Relaxed crystal structures

K2Mg2Te3 (Cmme), relaxed in r2SCAN:
{"group": "Cmme", "cell": {"a": 21.674, "b": 6.921, "c": 7.023}, "sites": [["Mg", "8h", 0.0751, 0, 0], ["Te", "4g", 0, 0.25, 0.2241], ["Te", "8n", 0.1495, 0.25, 0.7858], ["K", "8n", 0.1852, 0.25, 0.286]]}

KMg3AsTe2 (P63/mmc), relaxed in r2SCAN:
{"group": "P6_3/mmc", "cell": {"a": 4.533, "c": 24.088}, "sites": [["K", "2a", 0, 0, 0], ["Mg", "4f", "1/3", "2/3", 0.1442], ["Mg", "2d", "1/3", "2/3", 0.75], ["Te", "4f", "1/3", "2/3", 0.5994], ["As", "2c", "1/3", "2/3", 0.25]]}

KMg3SbTe2 (P63/mmc), relaxed in r2SCAN:
{"group": "P6_3/mmc", "cell": {"a": 4.685, "c": 24.477}, "sites": [["K", "2a", 0, 0, 0], ["Mg", "4f", "1/3", "2/3", 0.137], ["Mg", "2d", "1/3", "2/3", 0.75], ["Te", "4f", "1/3", "2/3", 0.5962], ["Sb", "2c", "1/3", "2/3", 0.25]]}

KMg3SbTe2 (P63mc), relaxed in r2SCAN:
{"group": "P6_3mc", "cell": {"a": 4.675, "c": 24.522}, "sites": [["K", "2a", 0, 0, 0], ["Mg", "2b", "1/3", "2/3", 0.1397], ["Mg", "2b", "1/3", "2/3", 0.3644], ["Mg", "2b", "1/3", "2/3", 0.7338], ["Te", "2b", "1/3", "2/3", 0.5988], ["Te", "2b", "1/3", "2/3", 0.9064], ["Sb", "2b", "1/3", "2/3", 0.2515]]}
